Relaxed structures from a DFT study of Ta4N5 (I4/m)

They can include metastable forms and reference structures, such as a clean host or a free molecule. Learned potentials proposed many of the starting structures, and made any amorphous part.

A crystal (Ta4N5), relaxed in rev-vdW-DF2:
{"group": "I4/m", "cell": {"a": 6.864, "c": 4.278}, "sites": [["N", "2b", 0, 0, 0.5], ["N", "8h", 0.0915, 0.3067, 0], ["Ta", "8h", 0.105, 0.284, 0.5]]}
